Relaxed structures: Pca21 ZrO2(100) on Fd-3m ZnAl2S4(100)

2 cells of ZrO2(100) on 1 of ZnAl2S4(100), with [011] along [011]; the film is strained by −1.5% and −1.9% in the plane and +1.4% along its normal. The learned potential PET-MAD placed the film on the substrate, for up to three pairs of terminations. DFT then relaxed up to 6 Å on each side of the interface, with the rest of the substrate held and the rest of the film rigid, and the same atoms of each slab alone.

The strained slab of Pca21 ZrO2(100) alone (56 O and 28 Zr atoms), relaxed in r2SCAN+rVV10:
84
Lattice="7.0583 0 0 0 7.0583 0 0 0 32" pbc="T T F"
O 1.757 2.924 6.9
O 5.286 6.453 6.9
O 5.193 3.102 7.09
O 1.664 6.631 7.09
Zr 0.023 2.986 7.851
Zr 3.552 6.516 7.851
Zr 3.444 2.966 8.037
Zr 6.973 6.496 8.037
O 6.63 1.293 8.737
O 3.101 4.822 8.737
O 3.441 1.111 9.011
O 6.97 4.641 9.011
O 1.662 2.872 9.527
O 5.191 6.401 9.527
O 4.781 3.092 9.885
O 1.252 6.621 9.885
Zr 5.247 1.151 10.493
Zr 1.718 4.68 10.493
Zr 1.807 1.261 10.801
Zr 5.336 4.79 10.801
O 6.92 1.814 11.381
O 3.39 5.343 11.381
O 3.657 1.327 11.829
O 0.128 4.856 11.829
O 1.9 3.103 12.13
O 5.429 6.632 12.13
O 1.609 0.1 12.629
O 5.138 3.629 12.629
Zr 0.066 3.016 13.16
Zr 3.595 6.545 13.16
Zr 3.467 2.888 13.495
Zr 6.996 6.417 13.495
O 6.381 1.345 14.026
O 2.852 4.875 14.026
O 3.384 1.05 14.57
O 6.913 4.579 14.57
O 1.618 2.814 14.757
O 5.147 6.343 14.757
O 4.618 3.111 15.302
O 1.089 6.64 15.302
Zr 5.232 1.124 15.832
Zr 1.703 4.653 15.832
Zr 1.831 1.251 16.169
Zr 5.36 4.78 16.169
O 6.903 1.865 16.699
O 3.374 5.394 16.699
O 3.673 1.329 17.244
O 0.144 4.858 17.244
O 1.909 3.095 17.43
O 5.438 6.624 17.43
O 1.609 0.1 17.974
O 5.138 3.629 17.974
Zr 0.066 3.016 18.505
Zr 3.595 6.545 18.505
Zr 3.467 2.888 18.84
Zr 6.996 6.417 18.84
O 6.381 1.345 19.371
O 2.852 4.875 19.371
O 3.38 1.056 19.868
O 6.909 4.585 19.868
O 1.622 2.826 20.168
O 5.151 6.355 20.168
O 4.671 3.094 20.616
O 1.142 6.623 20.616
Zr 5.22 1.147 21.198
Zr 1.691 4.676 21.198
Zr 1.804 1.238 21.505
Zr 5.333 4.767 21.505
O 6.921 1.699 22.118
O 3.391 5.228 22.118
O 3.611 1.294 22.474
O 0.081 4.824 22.474
O 1.838 3.05 22.982
O 5.367 6.579 22.982
O 5.187 3.389 23.263
O 1.658 6.918 23.263
Zr 7.043 3.037 23.958
Zr 3.514 6.567 23.958
Zr 3.491 2.933 24.142
Zr 7.02 6.462 24.142
O 6.916 1.287 24.918
O 3.387 4.816 24.918
O 3.555 1.198 25.104
O 0.026 4.728 25.104
